Relaxed structures: I41/amd CaCrO4(101) on P63/m Ca5P3O12F(10-11)

3 cells of CaCrO4(101) on 1 of Ca5P3O12F(10-11), with [10-1] along [1-210]; the film is strained by −2.2% and −2.4% in the plane and +2.1% along its normal. The learned potential PET-MAD placed the film on the substrate, for up to three pairs of terminations. DFT then relaxed up to 6 Å on each side of the interface, with the rest of the substrate held and the rest of the film rigid, and the same atoms of each slab alone.

The strained slab of I41/amd CaCrO4(101) alone (24 Ca, 24 Cr and 96 O atoms), relaxed in r2SCAN+rVV10:
144
Lattice="9.3198 0 0 4.6599 10.5923 0 0 0 34.56" pbc="T T F"
O 3.781 3.385 6.755
O 8.441 6.916 6.755
O 13.101 10.447 6.755
Cr 3.338 3.444 8.257
Cr 7.998 6.975 8.257
Cr 12.658 10.506 8.257
O 1.711 3.528 8.364
O 6.371 7.059 8.364
O 11.031 10.589 8.364
O 8.715 1.223 9.046
O 4.055 4.754 9.046
O 8.715 8.285 9.046
O 3.935 2.118 9.111
O 8.595 5.649 9.11
O 13.255 9.18 9.111
Ca 9.107 3.441 9.484
Ca 4.447 6.972 9.484
Ca 9.107 10.502 9.484
Ca 5.191 3.444 10.691
Ca 9.851 6.975 10.691
Ca 5.191 10.506 10.691
O 1.047 2.147 11.118
O 5.707 5.678 11.118
O 10.367 9.208 11.118
O 5.64 1.211 11.158
O 10.3 4.742 11.158
O 5.64 8.272 11.158
O 7.609 3.401 11.418
O 12.268 6.932 11.418
O 7.609 10.463 11.418
Cr 1.635 3.448 11.91
O 3.264 3.491 11.857
Cr 6.295 6.979 11.91
O 7.924 7.022 11.857
Cr 10.955 10.51 11.91
O 12.584 10.553 11.857
Cr 7.287 3.441 13.036
Cr 11.947 6.972 13.036
Cr 7.287 10.502 13.036
O 5.661 3.478 13.152
O 10.321 7.008 13.152
O 5.661 10.539 13.152
O 10.603 3.417 13.502
O 5.943 6.947 13.502
O 10.603 10.478 13.502
O 3.309 1.164 13.826
O 7.969 4.695 13.826
O 12.629 8.226 13.826
O 7.902 2.188 13.879
O 3.242 5.719 13.879
O 7.902 9.25 13.879
Ca 3.61 3.431 14.283
Ca 8.269 6.962 14.283
Ca 12.929 10.493 14.283
Ca 9.279 3.424 15.46
Ca 4.62 6.955 15.46
Ca 9.279 10.486 15.46
O 9.649 1.137 15.859
O 4.916 2.16 15.916
O 4.989 4.668 15.859
O 9.576 5.691 15.916
O 9.649 8.199 15.859
O 4.916 9.222 15.916
O 2.287 3.436 16.238
O 6.947 6.966 16.238
O 11.606 10.497 16.238
O 7.253 3.493 16.607
O 11.913 7.023 16.607
O 7.253 10.554 16.607
Cr 5.615 3.421 16.702
Cr 10.275 6.952 16.702
Cr 5.615 10.483 16.702
Cr 1.952 3.433 17.862
Cr 6.612 6.964 17.862
Cr 11.272 10.495 17.862
O 9.633 3.36 17.955
O 4.973 6.89 17.955
O 9.633 10.421 17.955
O 5.281 3.417 18.326
O 9.941 6.947 18.326
O 5.281 10.478 18.326
O 7.307 1.164 18.65
O 2.647 4.695 18.65
O 7.307 8.226 18.65
O 2.581 2.188 18.703
O 7.241 5.719 18.703
O 11.901 9.25 18.703
Ca 7.608 3.431 19.107
Ca 12.268 6.962 19.107
Ca 7.608 10.493 19.107
Ca 3.958 3.424 20.284
Ca 8.618 6.955 20.284
Ca 13.278 10.486 20.284
O 4.328 1.137 20.683
O 8.915 2.16 20.741
O 8.988 4.668 20.683
O 4.255 5.691 20.741
O 4.328 8.199 20.683
O 8.915 9.222 20.741
O 6.285 3.436 21.062
O 10.945 6.966 21.062
O 6.285 10.497 21.062
O 1.906 3.37 21.416
O 6.566 6.901 21.416
O 11.226 10.432 21.416
Cr 9.6 3.414 21.526
Cr 4.94 6.945 21.526
Cr 9.6 10.476 21.526
O 4.308 3.357 22.714
Cr 5.935 3.401 22.655
O 8.967 6.888 22.714
Cr 10.595 6.931 22.655
O 13.627 10.419 22.714
Cr 5.935 10.462 22.655
O 9.281 3.455 23.146
O 4.621 6.986 23.146
O 9.281 10.517 23.146
O 1.866 1.168 23.45
O 6.592 2.107 23.401
O 6.526 4.698 23.45
O 11.252 5.637 23.401
O 11.186 8.229 23.45
O 6.592 9.168 23.401
Ca 2.376 3.405 23.869
Ca 7.036 6.935 23.869
Ca 11.695 10.466 23.869
Ca 7.794 3.408 25.066
Ca 3.134 6.939 25.066
Ca 7.794 10.47 25.066
O 8.337 1.202 25.439
O 3.677 4.733 25.439
O 8.337 8.264 25.439
O 3.5 2.098 25.544
O 8.16 5.629 25.544
O 12.82 9.16 25.544
O 5.866 3.275 26.179
O 10.526 6.805 26.179
O 5.866 10.336 26.179
Cr 4.247 3.406 26.299
Cr 8.907 6.936 26.299
Cr 13.566 10.467 26.299
O 3.829 3.507 27.81
O 8.489 7.038 27.81
O 13.148 10.569 27.81
